Relaxed surfaces of Ni2AlGa (Fm-3m)

Miller indices refer to the conventional cell with roughly a = 5.7 Å. A slab's termination, or an adsorbate's site, needn't be the most stable one. Unless it was free, the lattice is the bulk crystal's, which may come from another functional.

A (110) slab (5 Al, 5 Ga and 10 Ni atoms), relaxed in RPBE:
20
Lattice="4.1417 0 0 0 5.8572 0 0 0 22.2633" pbc="T T F"
Ga 0 2.929 6.82
Al 0 0 6.935
Ni 2.071 1.477 7.077
Ni 2.071 4.38 7.077
Ga 2.071 0 9.044
Al 2.071 2.929 9.049
Ni 0 1.47 9.097
Ni 0 4.387 9.097
Al 0 0 11.132
Ni 2.071 1.459 11.132
Ga 0 2.929 11.132
Ni 2.071 4.398 11.132
Ga 2.071 0 13.22
Ni 0 1.47 13.166
Al 2.071 2.929 13.215
Ni 0 4.387 13.166
Ni 2.071 1.477 15.186
Ni 2.071 4.38 15.186
Al 0 0 15.328
Ga 0 2.929 15.444

A (110) slab with H added as an adsorbate (10 Al, 10 Ga, 1 H and 20 Ni atoms), relaxed in RPBE with the first 24 atoms held:
41
Lattice="4.1417 5.8572 0 -4.1417 5.8572 0 0 0 22.2633" pbc="T T F"
Ga 0 2.929 5.57
Ga 0 8.786 5.57
Al 0 0 5.685
Al 0 5.857 5.685
Ni -2.071 4.38 5.827
Ni 2.071 4.38 5.827
Ni -2.071 7.335 5.827
Ni 2.071 7.335 5.827
Ni 0 1.47 7.847
Al -2.071 2.929 7.799
Al 2.071 2.929 7.799
Ni 0 4.387 7.847
Ga -2.071 5.857 7.794
Ga 2.071 5.857 7.794
Ni 0 7.327 7.847
Ni 0 10.245 7.847
Al 0 0 9.882
Ga 0 2.929 9.882
Ni -2.071 4.398 9.882
Ni 2.071 4.398 9.882
Al 0 5.857 9.882
Ni -2.071 7.317 9.882
Ni 2.071 7.317 9.882
Ga 0 8.786 9.882
Ni 0.006 1.464 11.936
Ni 0.007 4.387 11.941
Ga 2.075 5.857 11.932
Ni 0.007 7.327 11.941
Ni 0.006 10.25 11.936
Al 2.077 2.949 11.983
Ga -2.062 5.857 11.977
Al 2.077 8.765 11.983
Ni -2.074 4.326 13.95
Ni -2.074 7.389 13.95
Ni 2.062 4.481 13.985
Ni 2.062 7.234 13.985
Al -4.054 5.857 14.053
Al -0.084 5.857 14.061
Ga 0.002 2.934 14.212
Ga 0.002 8.78 14.212
H 2.438 5.857 14.927
